Relaxed structures: Fd-3m MgAl2O4(111) on R-3 MnTiO3(01-12)

2 cells of MgAl2O4(111) on 2 of MnTiO3(01-12), with [1-10] along [01-1-1]; the film is strained by +3.6% and −2.4% in the plane and −0.2% along its normal. The learned potential PET-MAD placed the film on the substrate, for up to three pairs of terminations. DFT then relaxed up to 6 Å on each side of the interface, with the rest of the substrate held and the rest of the film rigid, and the same atoms of each slab alone.

The interface (32 Al, 16 Mg, 20 Mn, 124 O and 20 Ti atoms), relaxed in r2SCAN+rVV10:
212
Lattice="0 5.5626 0 -10.2259 0 0 0 0 50.4" pbc="T T F"
O -5.859 4.11 7.121
O -0.746 4.11 7.121
O -6.738 1.232 7.212
O -1.625 1.232 7.212
Mn -7.541 3.129 7.527
Mn -2.428 3.129 7.527
Ti -5.331 0.194 7.627
Ti -0.218 0.194 7.627
O -9.157 1.783 8.074
O -4.044 1.783 8.074
O -8.636 4.75 8.21
O -3.523 4.75 8.21
Ti -7.802 0.683 8.926
Ti -2.689 0.683 8.926
Mn -10.174 3.321 8.947
Mn -5.061 3.321 8.947
O -5.992 5.508 9.332
O -0.879 5.508 9.332
O -6.957 2.635 9.42
O -1.844 2.635 9.42
O -8.395 0.795 10.69
O -3.282 0.795 10.69
O -9.357 3.552 10.809
O -4.244 3.552 10.809
Ti -7.665 2.758 11.11
Ti -2.552 2.758 11.11
Mn -5.117 5.547 11.146
Mn -0.004 5.547 11.146
O -6.67 4.17 11.798
O -1.557 4.17 11.798
O -6.112 1.631 11.914
O -0.999 1.631 11.914
Ti -5.113 3.06 12.627
Ti 0 3.06 12.627
Mn -7.67 0.214 12.667
Mn -2.557 0.214 12.667
O -8.546 2.257 12.913
O -3.433 2.257 12.913
O -9.546 4.977 13.085
O -4.433 4.977 13.085
O -5.793 3.175 14.38
O -0.68 3.175 14.38
O -6.793 0.332 14.552
O -1.679 0.332 14.552
Mn -7.67 2.375 14.797
Mn -2.557 2.375 14.797
Ti -5.113 5.092 14.838
Ti 0 5.092 14.838
O -9.227 0.958 15.551
O -4.114 0.958 15.551
O -8.668 3.981 15.667
O -3.556 3.981 15.667
Mn -5.113 2.564 16.42
Mn 0 2.564 16.42
Ti -7.67 5.41 16.38
Ti -2.557 5.41 16.38
O -5.99 4.606 16.666
O -0.877 4.606 16.666
O -6.989 1.764 16.838
O -1.876 1.764 16.838
O -8.35 5.525 18.133
O -3.237 5.525 18.133
O -9.349 2.682 18.305
O -4.236 2.682 18.305
Ti -7.67 1.879 18.591
Ti -2.557 1.879 18.591
Mn -5.113 4.725 18.55
Mn 0 4.725 18.55
O -1.563 3.313 19.236
O -0.978 0.795 19.327
O -6.667 3.295 19.285
O -6.12 0.768 19.399
Mn -2.629 4.889 20.007
Ti -10.216 2.221 20.076
Ti -5.097 2.189 20.131
Mn -7.77 4.852 20.08
O -8.56 1.369 20.428
O -3.432 1.376 20.394
O -9.591 4.026 20.615
O -4.376 4.067 20.691
O -1.775 5.136 21.746
O -0.827 2.312 21.788
O -5.684 2.202 21.876
O -6.777 4.798 21.852
Mn -7.495 1.501 22.151
Ti -0.466 4.167 22.35
Mn -2.698 1.371 22.366
Ti -4.804 4.035 22.551
O -9.294 5.319 22.965
Mn -10.15 1.467 23.375
O -3.617 2.922 23.354
Ti -7.623 4.492 23.38
O -4.044 5.522 23.501
O -8.54 2.723 23.614
O -7.047 0.668 24.099
O -1.645 0.831 24.082
O -6.074 3.669 24.074
O -1.189 3.746 24.056
Mn -4.987 1.694 24.343
Ti -2.559 4.855 24.821
Al -7.981 1.837 25.23
Mg -1.282 2.053 25.625
Mg -6.252 4.7 25.815
O -9.582 1.868 26.143
O -4.401 4.775 26.223
O -7.369 3.169 26.307
O -2.261 3.511 26.337
O -2.196 0.468 26.404
O -4.746 1.94 26.358
O -7.341 0.618 26.502
O -9.839 4.702 26.461
Al -9.019 0.497 27.426
Al -3.847 0.558 27.392
Al -9.024 3.346 27.391
Al -3.859 3.369 27.353
Al -1.273 4.729 27.43
Al -6.442 1.933 27.481
O -8.185 1.961 28.376
O -5.503 3.229 28.444
O -3.019 4.735 28.39
O -0.379 0.426 28.516
O -5.477 0.691 28.496
O -3.271 1.971 28.491
O -0.397 3.436 28.492
O -8.376 4.7 28.566
Mg -1.413 1.934 29.146
Mg -6.51 4.738 29.155
Al -4.771 1.954 29.735
Al -9.896 4.715 29.749
Mg -8.191 1.948 30.327
Mg -3.063 4.726 30.33
O -6.319 1.947 30.937
O -1.206 4.729 30.937
O -9.191 0.424 30.962
O -4.076 0.687 30.963
O -4.078 3.205 30.962
O -9.189 3.469 30.963
O -1.439 1.947 31.074
O -6.552 4.728 31.074
Al -5.68 0.556 32.051
Al -0.565 0.556 32.052
Al -3.122 1.946 32.053
Al -5.678 3.338 32.052
Al -0.567 3.337 32.051
Al -8.235 4.727 32.053
O -4.805 1.946 33.031
O -9.918 4.727 33.031
O -7.28 0.425 33.141
O -2.165 0.688 33.143
O -2.167 3.206 33.141
O -7.278 3.469 33.143
O -10.152 1.947 33.166
O -5.039 4.728 33.166
Mg -8.279 1.947 33.784
Mg -3.166 4.728 33.784
Al -1.418 1.947 34.376
Al -6.531 4.728 34.376
Mg -4.782 1.946 34.967
Mg -9.895 4.727 34.967
O -5.782 0.424 35.609
O -0.667 0.687 35.61
O -2.91 1.947 35.584
O -0.669 3.205 35.609
O -5.78 3.469 35.61
O -8.023 4.729 35.584
O -8.256 1.947 35.721
O -3.143 4.728 35.721
Al -7.382 0.556 36.699
Al -2.271 0.556 36.698
Al -9.94 1.946 36.7
Al -7.384 3.337 36.698
Al -2.269 3.338 36.699
Al -4.827 4.727 36.7
O -1.397 1.946 37.678
O -6.51 4.727 37.678
O -3.872 0.425 37.788
O -8.982 0.688 37.789
O -6.743 1.947 37.813
O -8.985 3.206 37.788
O -3.869 3.469 37.789
O -1.63 4.728 37.813
Mg -4.873 1.946 38.478
Mg -10.001 4.727 38.506
Al -8.25 1.948 39.001
Al -3.179 4.728 39.056
Mg -1.49 1.946 39.584
Mg -6.515 4.729 39.658
O -2.402 0.424 40.233
O -7.625 0.667 40.216
O -9.863 1.948 40.218
O -7.627 3.23 40.214
O -2.4 3.469 40.233
O -4.661 4.727 40.2
O -5.002 1.945 40.374
O -10.048 4.73 40.529
Al -9.12 0.619 41.299
Al -9.12 3.277 41.299
Al -1.693 4.728 41.342
Al -4.203 0.555 41.481
Al -6.624 1.945 41.454
Al -4.203 3.335 41.481
O -5.822 0.597 42.321
O -8.378 1.947 42.296
O -5.82 3.291 42.321
O -3.241 4.727 42.315
O -3.484 1.946 42.373
O -0.643 0.469 42.617
O -0.643 3.429 42.607
O -8.553 4.728 42.621
Mg -1.765 1.95 42.873
Mg -6.668 4.725 43.035
Al -10.093 4.728 43.394

The strained slab of Fd-3m MgAl2O4(111) alone (32 Al, 16 Mg and 64 O atoms), relaxed in r2SCAN+rVV10:
112
Lattice="0 5.5626 0 -10.2259 0 0 0 0 32" pbc="T T F"
Al -8.116 1.946 7.085
Mg -1.336 1.945 7.356
Mg -6.168 4.728 7.454
O -7.312 0.618 7.69
O -9.676 1.945 7.725
O -7.312 3.275 7.686
O -2.162 0.502 8.049
O -4.733 1.944 8.03
O -2.162 3.387 8.05
O -4.473 4.726 7.994
O -9.827 4.726 8.067
Al -3.78 0.552 8.904
Al -3.781 3.338 8.904
Al -1.37 4.726 8.934
Al -6.25 1.945 9.031
Al -9.106 0.479 9.095
Al -9.106 3.413 9.096
O -8.146 1.946 9.786
O -2.98 4.726 10.012
O -5.569 0.682 10.125
O -5.568 3.208 10.124
O -8.331 4.728 10.142
O -0.359 0.444 10.159
O -3.32 1.945 10.165
O -0.359 3.448 10.16
Mg -1.472 1.946 10.74
Mg -6.477 4.726 10.8
Al -4.79 1.946 11.337
Al -9.96 4.728 11.4
Mg -8.191 1.946 11.89
Mg -3.096 4.727 11.923
O -9.212 0.424 12.586
O -4.097 0.687 12.588
O -6.34 1.948 12.561
O -4.099 3.205 12.586
O -9.21 3.469 12.588
O -1.227 4.729 12.561
O -1.46 1.947 12.698
O -6.573 4.728 12.698
Al -5.701 0.556 13.675
Al -0.586 0.556 13.676
Al -3.143 1.946 13.677
Al -5.699 3.338 13.676
Al -0.588 3.337 13.675
Al -8.256 4.727 13.677
O -4.826 1.946 14.655
O -9.939 4.727 14.655
O -7.301 0.425 14.765
O -2.186 0.688 14.767
O -10.173 1.947 14.791
O -2.188 3.206 14.765
O -7.299 3.469 14.767
O -5.06 4.728 14.791
Mg -8.3 1.947 15.408
Mg -3.187 4.728 15.408
Al -1.439 1.947 16
Al -6.552 4.728 16
Mg -4.803 1.946 16.591
Mg -9.916 4.728 16.591
O -5.803 0.424 17.233
O -0.688 0.687 17.234
O -2.931 1.948 17.208
O -0.691 3.205 17.233
O -5.801 3.469 17.234
O -8.044 4.729 17.208
O -8.277 1.947 17.345
O -3.164 4.728 17.345
Al -7.403 0.556 18.323
Al -2.292 0.556 18.322
Al -9.96 1.946 18.324
Al -7.405 3.337 18.322
Al -2.29 3.338 18.323
Al -4.848 4.727 18.324
O -1.418 1.946 19.302
O -6.531 4.727 19.302
O -3.893 0.425 19.412
O -9.003 0.688 19.413
O -6.764 1.947 19.437
O -9.006 3.206 19.412
O -3.89 3.469 19.413
O -1.651 4.728 19.437
Mg -4.894 1.946 20.102
Mg -10.022 4.727 20.13
Al -8.271 1.948 20.625
Al -3.2 4.728 20.68
Mg -1.511 1.946 21.208
Mg -6.536 4.729 21.282
O -7.646 0.667 21.84
O -9.884 1.948 21.842
O -7.648 3.23 21.838
O -4.682 4.727 21.823
O -2.423 0.424 21.857
O -2.421 3.469 21.857
O -5.022 1.946 21.998
O -10.069 4.731 22.153
Al -9.141 0.619 22.923
Al -9.141 3.277 22.923
Al -1.714 4.728 22.966
Al -4.224 0.556 23.105
Al -6.645 1.945 23.078
Al -4.224 3.335 23.105
O -5.843 0.598 23.945
O -8.399 1.947 23.92
O -5.841 3.291 23.945
O -3.262 4.727 23.939
O -3.505 1.946 23.997
O -0.664 0.469 24.241
O -0.664 3.429 24.231
O -8.574 4.728 24.245
Mg -1.786 1.95 24.497
Mg -6.689 4.725 24.659
Al -10.114 4.728 25.018
